Relaxed structures from a DFT study of these cases:
- Al in place of one Si atom in the top plane of the Si-terminated hexagonal MoSi2(10-11) surface
- Al in place of one Si atom 0.6 Å below the Si-terminated hexagonal MoSi2(10-11) surface
- Al in place of one Si atom 2.7 Å below the Si-terminated hexagonal MoSi2(10-11) surface
- Al in place of one Si atom 4.5 Å below the Si-terminated hexagonal MoSi2(10-11) surface

They can include metastable forms, forms that only their symmetry keeps from distorting, and reference structures, such as a clean host or a free molecule. Many lattices were held, and may come from another functional. Learned potentials proposed many of the starting structures, and made any amorphous part.

A slab (1 Al, 18 Mo and 39 Si atoms), relaxed in rev-vdW-DF2 with the first 18 atoms held:
58
Lattice="8.0505 0 0 -2.6412 8.8361 0 0 0 23.8" pbc="T T F"
Si 4.406 2.539 5.5
Si 6.859 3.272 5.518
Si 3.085 6.957 5.5
Si 5.538 7.69 5.518
Si 1.932 0.578 6.096
Si 0.611 4.996 6.096
Mo 4.406 0.114 6.648
Si 6.879 0.835 6.639
Mo 3.085 4.532 6.648
Si 5.559 5.253 6.639
Mo 0.622 2.592 7.217
Mo -0.699 7.01 7.217
Si 3.085 2.107 7.795
Mo 5.548 2.862 7.786
Si 1.764 6.525 7.795
Mo 4.228 7.28 7.786
Si 0.632 0.189 8.338
Si -0.689 4.607 8.338
Si 5.498 0.48 8.893
Si 1.746 4.174 8.875
Si 4.176 4.897 8.897
Si 0.427 8.592 8.871
Si 7.312 2.183 9.501
Si 5.988 6.599 9.499
Si 4.204 2.442 10.049
Mo 1.733 1.72 10.072
Mo 0.409 6.137 10.069
Si 2.882 6.86 10.052
Mo 5.979 4.207 10.602
Mo 4.658 8.627 10.605
Mo 4.183 0.041 11.184
Si 0.397 3.705 11.23
Mo 2.854 4.467 11.197
Si -0.92 8.124 11.214
Si 5.96 1.779 11.735
Si 4.645 6.188 11.741
Si 0.339 1.345 12.335
Si -0.971 5.764 12.321
Si 2.796 2.102 12.388
Si 1.501 6.503 12.392
Si 4.59 3.815 13.029
Si 3.281 8.237 13.022
Mo 7.029 3.308 13.374
Mo 5.729 7.729 13.367
Si 0.144 8.479 13.527
Si 1.457 4.057 13.578
Mo 4.601 1.355 14.047
Mo 3.329 5.784 14.098
Mo 1.442 1.621 14.541
Mo 0.115 6.098 14.538
Si 5.81 5.325 14.738
Si 7.079 0.961 14.793
Si 3.241 3.319 15.192
Si 1.913 7.791 15.171
Si 4.533 7.504 15.723
Si -1.169 8.032 15.747
Si 5.77 2.94 15.773
Al 0.178 3.712 15.908

A slab (1 Al, 18 Mo and 39 Si atoms), relaxed in rev-vdW-DF2 with the first 18 atoms held:
58
Lattice="8.0505 0 0 -2.6412 8.8361 0 0 0 23.8" pbc="T T F"
Si 4.406 2.539 5.5
Si 6.859 3.272 5.518
Si 3.085 6.957 5.5
Si 5.538 7.69 5.518
Si 1.932 0.578 6.096
Si 0.611 4.996 6.096
Mo 4.406 0.114 6.648
Si 6.879 0.835 6.639
Mo 3.085 4.532 6.648
Si 5.559 5.253 6.639
Mo 0.622 2.592 7.217
Mo -0.699 7.01 7.217
Si 3.085 2.107 7.795
Mo 5.548 2.862 7.786
Si 1.764 6.525 7.795
Mo 4.228 7.28 7.786
Si 0.632 0.189 8.338
Si -0.689 4.607 8.338
Si 5.498 0.481 8.894
Si 1.748 4.173 8.873
Si 4.176 4.893 8.896
Si 0.427 8.593 8.871
Si 7.31 2.184 9.502
Si 5.986 6.599 9.499
Si 2.879 6.858 10.049
Mo 1.73 1.718 10.075
Si 4.201 2.44 10.055
Mo 0.407 6.136 10.071
Mo 5.98 4.206 10.609
Mo 4.654 8.626 10.605
Mo 4.179 0.045 11.186
Si 0.403 3.709 11.226
Mo 2.858 4.457 11.185
Si -0.923 8.124 11.212
Si 5.96 1.774 11.744
Si 4.632 6.191 11.738
Si 0.344 1.346 12.317
Si -0.981 5.765 12.324
Si 2.806 2.094 12.421
Si 1.469 6.512 12.387
Si 4.591 3.815 13.029
Si 3.276 8.234 13.012
Mo 7.054 3.315 13.38
Mo 5.732 7.728 13.367
Si 0.144 8.475 13.531
Si 1.493 4.048 13.567
Mo 3.287 5.83 14.035
Mo 4.64 1.342 14.078
Mo 1.391 1.609 14.53
Mo 0.083 6.055 14.547
Si 7.084 0.911 14.766
Si 5.727 5.315 14.768
Si 1.901 7.769 15.16
Al 3.256 3.357 15.321
Si 5.865 3.031 15.745
Si 4.508 7.448 15.724
Si -1.189 8.03 15.747
Si 0.166 3.592 15.755

A slab (1 Al, 18 Mo and 39 Si atoms), relaxed in rev-vdW-DF2 with the first 18 atoms held:
58
Lattice="8.0505 0 0 -2.6412 8.8361 0 0 0 23.8" pbc="T T F"
Si 4.406 2.539 5.5
Si 6.859 3.272 5.518
Si 3.085 6.957 5.5
Si 5.538 7.69 5.518
Si 1.932 0.578 6.096
Si 0.611 4.996 6.096
Mo 4.406 0.114 6.648
Si 6.879 0.835 6.639
Mo 3.085 4.532 6.648
Si 5.559 5.253 6.639
Mo 0.622 2.592 7.217
Mo -0.699 7.01 7.217
Si 3.085 2.107 7.795
Mo 5.548 2.862 7.786
Si 1.764 6.525 7.795
Mo 4.228 7.28 7.786
Si 0.632 0.189 8.338
Si -0.689 4.607 8.338
Si 5.494 0.476 8.893
Si 1.748 4.173 8.874
Si 4.174 4.9 8.898
Si 0.422 8.595 8.864
Si 7.303 2.183 9.505
Si 5.986 6.596 9.506
Mo 1.726 1.725 10.069
Si 4.204 2.439 10.051
Mo 0.407 6.129 10.07
Si 2.88 6.866 10.067
Mo 5.971 4.205 10.614
Mo 4.669 8.628 10.591
Mo 4.146 0.047 11.16
Si 0.396 3.698 11.216
Mo 2.86 4.459 11.193
Si -0.922 8.116 11.22
Si 5.948 1.752 11.753
Si 4.635 6.211 11.767
Si 0.335 1.328 12.333
Si -0.966 5.763 12.323
Si 2.802 2.089 12.391
Si 1.49 6.508 12.4
Si 4.599 3.816 13.018
Al 3.296 8.237 13.004
Mo 7.053 3.308 13.378
Mo -2.252 7.721 13.392
Si 1.469 4.051 13.53
Si 0.185 8.48 13.536
Mo 4.604 1.401 14.115
Mo 3.297 5.753 14.101
Mo 1.425 1.641 14.551
Mo 0.103 6.052 14.556
Si 7.086 0.94 14.772
Si 5.769 5.341 14.773
Si 3.225 3.35 15.171
Si 1.908 7.754 15.179
Si 5.851 3.051 15.749
Si 4.504 7.464 15.701
Si 0.149 3.62 15.753
Si -1.18 8.037 15.771

A slab (1 Al, 18 Mo and 39 Si atoms), relaxed in rev-vdW-DF2 with the first 18 atoms held:
58
Lattice="8.0505 0 0 -2.6412 8.8361 0 0 0 23.8" pbc="T T F"
Si 4.406 2.539 5.5
Si 6.859 3.272 5.518
Si 3.085 6.957 5.5
Si 5.538 7.69 5.518
Si 1.932 0.578 6.096
Si 0.611 4.996 6.096
Mo 4.406 0.114 6.648
Si 6.879 0.835 6.639
Mo 3.085 4.532 6.648
Si 5.559 5.253 6.639
Mo 0.622 2.592 7.217
Mo -0.699 7.01 7.217
Si 3.085 2.107 7.795
Mo 5.548 2.862 7.786
Si 1.764 6.525 7.795
Mo 4.228 7.28 7.786
Si 0.632 0.189 8.338
Si -0.689 4.607 8.338
Si 5.498 0.482 8.899
Si 1.739 4.167 8.901
Si 4.162 4.903 8.894
Si 0.428 8.587 8.879
Si 7.309 2.183 9.507
Si 5.982 6.6 9.501
Mo 1.74 1.69 10.06
Si 4.202 2.433 10.055
Mo 0.407 6.172 10.056
Si 2.884 6.862 10.053
Mo 5.936 4.213 10.589
Mo 4.649 8.623 10.614
Mo 4.182 0.046 11.202
Al 0.396 3.719 11.213
Mo 2.895 4.479 11.203
Si -0.925 8.122 11.218
Si 5.97 1.79 11.74
Si 4.649 6.2 11.738
Si 0.338 1.35 12.334
Si -0.976 5.742 12.318
Si 2.784 2.101 12.389
Si 1.482 6.488 12.386
Si 4.585 3.814 13.031
Si 3.269 8.234 13.025
Mo 7.025 3.305 13.422
Mo 5.727 7.728 13.379
Si 1.459 4.052 13.54
Si 0.148 8.468 13.532
Mo 4.604 1.363 14.085
Mo 3.289 5.784 14.09
Mo 1.419 1.629 14.56
Mo 0.093 6.058 14.551
Si 7.072 0.924 14.784
Si 5.754 5.333 14.776
Si 3.221 3.348 15.176
Si 1.902 7.768 15.174
Si 4.508 7.472 15.742
Si 5.82 3.048 15.766
Si 0.138 3.609 15.77
Si -1.186 8.026 15.752
